Relaxed structures: Ni2Si on Ga2AsP(110)

The contact is strained to fit the semiconductor's face, in one or more orientations, and the learned potential PET-MAD chose the terminations. DFT then relaxed each cell, with the semiconductor's middle held.

A periodic cell with two interfaces (As21Ga45Ni64P24Si32), relaxed in r2SCAN:
186
Lattice="3.9304 5.5612 0 -7.8608 5.5612 0 -2.232 -0.4003 44.9286" pbc="T T T"
Ga -1.965 2.732 0
As -3.93 4.171 0
As 0 4.171 0
Ga -5.896 8.293 0
Ga -1.965 8.293 0
As -3.93 9.732 0
P -1.965 1.39 1.965
Ga -7.861 5.61 1.965
Ga -3.93 5.61 1.965
Ga 0 5.61 1.965
P -5.896 6.951 1.965
P -1.965 6.951 1.965
Ga -1.965 2.732 3.931
As -3.93 4.171 3.931
As 0 4.171 3.931
Ga -5.896 8.293 3.931
Ga -1.965 8.293 3.931
As -3.93 9.732 3.931
P -1.967 1.392 5.897
Ga -7.867 5.604 5.896
Ga -3.934 5.604 5.897
Ga -0.004 5.607 5.902
P -5.901 6.945 5.882
P -1.97 6.952 5.902
Ga -5.907 8.288 7.834
Ga -1.963 2.73 7.866
As -3.936 4.161 7.86
As -0.001 4.179 7.874
Ga -1.977 8.286 7.878
As -3.942 9.726 7.858
P -1.963 1.402 9.841
Ga -7.875 5.599 9.828
Ga -3.945 5.59 9.826
Ga 0.001 5.619 9.845
P -5.913 6.93 9.778
P -1.975 6.929 9.844
Ga -5.931 8.31 11.688
Ga -1.953 2.76 11.808
As -3.959 4.143 11.793
As -0.006 4.216 11.827
Ga -1.993 8.248 11.825
As -3.941 9.667 11.753
Ga -4.011 5.694 13.634
P -6.042 7.034 13.658
P -1.827 1.409 13.76
Ga -7.844 5.393 13.784
Ga 0.115 5.708 13.763
P -1.861 7.1 13.95
Ni -5.632 5.63 15.525
Ni -6.483 8.298 15.49
Ni -1.756 2.687 15.567
Ni -2.667 5.806 15.592
Ni -2.198 8.42 15.79
Si -3.913 3.892 15.905
Ni 1.695 5.653 15.899
Si -0.361 4.474 15.979
Ni -0.258 7.068 16.019
Ni -4.129 9.91 15.977
Si -4.357 7.508 16.052
Si 0.013 1.092 16.157
Si 1.982 3.914 17.493
Si -6.346 4.622 17.509
Si -2.519 1.794 17.647
Ni -2.154 4.11 17.583
Ni -0.061 2.855 17.703
Ni -3.958 5.712 17.722
Si -1.899 6.787 17.664
Ni -6.034 6.9 17.752
Ni -4.618 3.161 17.949
Ni 0.087 5.468 17.97
Ni -3.803 8.403 18.007
Ni -0.75 0.277 18.058
Ni -5.465 5.002 19.619
Ni -5.926 8.516 19.641
Ni -1.491 2.179 19.671
Si -3.387 3.917 19.668
Si -0.284 4.098 19.72
Ni -1.965 5.664 19.65
Si -7.304 6.694 19.731
Si -4.237 6.923 19.703
Ni 0.003 7.188 19.777
Ni -2.228 8.172 19.838
Ni 1.657 5.399 19.892
Ni -3.939 9.965 19.891
Ni -3.64 5.597 21.549
Si -2.543 1.526 21.614
Ni 0.303 2.825 21.596
Ni -4.421 3.241 21.636
Ni -1.97 3.786 21.552
Si -6.424 4.306 21.619
Ni -5.898 6.564 21.596
Si -1.694 6.872 21.606
Si -5.614 9.657 21.644
Ni -0.042 5.335 21.671
Ni -8.384 6.046 21.683
Ni -3.947 8.114 21.654
Ni -1.394 2.139 23.474
Si -3.285 3.845 23.509
Si -0.209 4.06 23.529
Ni -5.306 4.902 23.5
Ni -1.883 5.599 23.482
Si -7.232 6.635 23.545
Si -4.138 6.814 23.502
Ni 0.064 7.154 23.547
Ni -2.196 8.122 23.52
Ni -5.798 8.384 23.508
Ni -3.865 9.946 23.531
Ni 1.734 5.338 23.596
Ni 0.323 2.759 25.309
Si -2.434 1.453 25.408
Ni -4.378 3.205 25.413
Ni -1.922 3.736 25.369
Si -6.423 4.264 25.407
Ni -3.566 5.57 25.362
Ni -5.84 6.567 25.371
Si -1.612 6.845 25.399
Ni -3.88 8.052 25.387
Ni 0.065 5.265 25.465
Ni -8.26 5.916 25.509
Si -5.587 9.589 25.495
Ni -5.239 5.019 27.148
Ni -1.22 2.135 27.19
Ni -1.833 5.501 27.189
Ni -6.055 8.232 27.29
Si -3.327 3.694 27.351
Ni 0.245 6.945 27.393
Si -4.021 6.979 27.367
Ni -1.902 8.074 27.4
Ni -3.806 9.569 27.364
Si -0.025 4.111 27.46
Ni 1.989 5.241 27.585
Si -7.275 6.271 27.554
Ni -1.726 3.794 29.022
Ni -3.576 5.385 28.992
Si -5.885 4.165 29.108
Si -2.128 1.42 29.199
Si -1.545 6.565 29.156
Ni -5.615 6.673 29.223
Si -5.571 9.141 29.324
Ni 0.109 2.229 29.362
Ni -3.452 7.971 29.438
Ni -4.027 2.787 29.494
Ni -7.872 5.173 29.584
Ga -0.077 4.236 30.562
Ni 1.827 5.442 30.93
Ga -2.922 4.405 31.045
P -4.121 6.578 31.109
P -0.038 6.711 31.06
P -8.131 6.657 31.27
Ga -6.18 5.368 31.412
As -6.111 9.501 32.931
Ga -4.215 7.949 33.082
Ga -4.198 2.206 33.216
As -6.109 3.728 33.181
As -2.237 3.675 33.227
Ga -0.135 2.387 33.252
Ga 1.724 5.182 35.034
Ga -6.133 5.194 35.128
Ga -2.282 5.223 35.113
P -8.095 6.536 35.14
P -4.211 6.591 35.073
P -0.276 6.471 35.166
As -6.148 9.338 37.04
Ga -4.195 2.307 37.089
Ga -0.252 2.335 37.081
As -6.148 3.759 37.086
As -2.239 3.757 37.061
Ga -4.194 7.894 37.064
Ga -6.158 5.208 39.037
Ga -2.237 5.198 39.028
Ga 1.704 5.201 39.021
P -0.267 6.537 39.048
P -8.124 6.553 39.04
P -4.194 6.553 39.031
Ga -4.197 2.331 40.998
Ga -0.267 2.331 40.998
As -6.162 3.771 40.998
As -2.232 3.771 40.998
Ga -4.197 7.892 40.998
As -6.162 9.332 40.998
Ga -6.162 5.21 42.963
Ga -2.232 5.21 42.963
Ga 1.698 5.21 42.963
P -8.128 6.551 42.963
P -4.197 6.551 42.963
P -0.267 6.551 42.963
